Relaxed structures from a DFT study of the gas-phase reaction Ru(dmbd)(CO)2 + Si(NH2)4 → RuH(NHSi(NH2)3)(dmbd)(CO)2; second reactant: a molecular model of an amino group, surface modeled: silicon nitride, dmbd: 2,3-dimethylbutadiene

They can include metastable forms and fragments. Learned potentials proposed many of the starting structures.

A free molecule (8 C, 18 H, 4 N, 2 O, 1 Ru and 1 Si atoms, singlet), relaxed in ωB97X-D3(BJ):
34
pbc="F F F"
Ru 1.478 0.166 0.75
C 1.603 -1.755 -0.84
H 1.364 -2.607 -0.205
H 2.648 -1.67 -1.145
C 0.634 -1.015 -1.459
C 0.978 -0.007 -2.527
H 2.067 0.097 -2.637
H 0.556 -0.33 -3.492
H 0.556 0.974 -2.263
C -0.808 -1.363 -1.28
C -1.776 -0.537 -1.708
H -2.83 -0.821 -1.615
H -1.551 0.435 -2.148
C -1.147 -2.702 -0.663
H -0.725 -2.817 0.349
H -0.734 -3.525 -1.269
H -2.236 -2.836 -0.595
C 3.089 0.638 -0.046
O 4.082 0.933 -0.542
C 2.019 1.015 2.28
O 2.39 1.517 3.244
H 2.146 -1.123 1.462
N 0.159 1.691 -0.053
H 0.494 2.6 -0.333
Si -0.997 1.517 1.139
N -0.515 -0.178 1.572
H -1.037 -0.894 1.085
H -0.563 -0.382 2.562
N -0.85 2.524 2.519
H 0.007 2.989 2.765
H -1.554 2.591 3.235
N -2.696 1.508 0.846
H -3.197 2.379 0.949
H -3.056 0.984 0.063

The reactants' complex (8 C, 18 H, 4 N, 2 O, 1 Ru and 1 Si atoms, singlet), relaxed in ωB97X-D3(BJ):
34
pbc="F F F"
Ru 0.73 0.536 0.215
C 2.269 1.559 -0.814
H 3.277 1.611 -0.386
H 1.93 2.524 -1.207
C 1.971 0.351 -1.57
C 3.029 -0.686 -1.855
H 3.83 -0.63 -1.104
H 2.635 -1.712 -1.861
H 3.487 -0.495 -2.841
C 0.612 0.203 -1.951
C -0.294 1.264 -1.556
H -1.357 1.062 -1.731
H -0.017 2.305 -1.755
C 0.1 -1.045 -2.63
H 0.551 -1.965 -2.23
H 0.322 -1.005 -3.709
H -0.994 -1.12 -2.536
C 1.942 -0.322 1.389
O 2.716 -0.824 2.076
C 0.278 1.975 1.338
O 0.107 2.95 1.926
N -2.809 0.884 0.989
H -3.606 1.332 1.413
H -2.235 1.539 0.481
Si -2.063 -0.437 1.776
N -0.891 -0.986 0.566
H -0.446 -1.855 0.836
H -1.331 -1.136 -0.335
N -1.136 -0.372 3.211
H -0.232 0.073 3.209
H -1.603 -0.263 4.097
N -3.353 -1.487 2.165
H -3.245 -2.263 2.797
H -4.173 -1.562 1.587
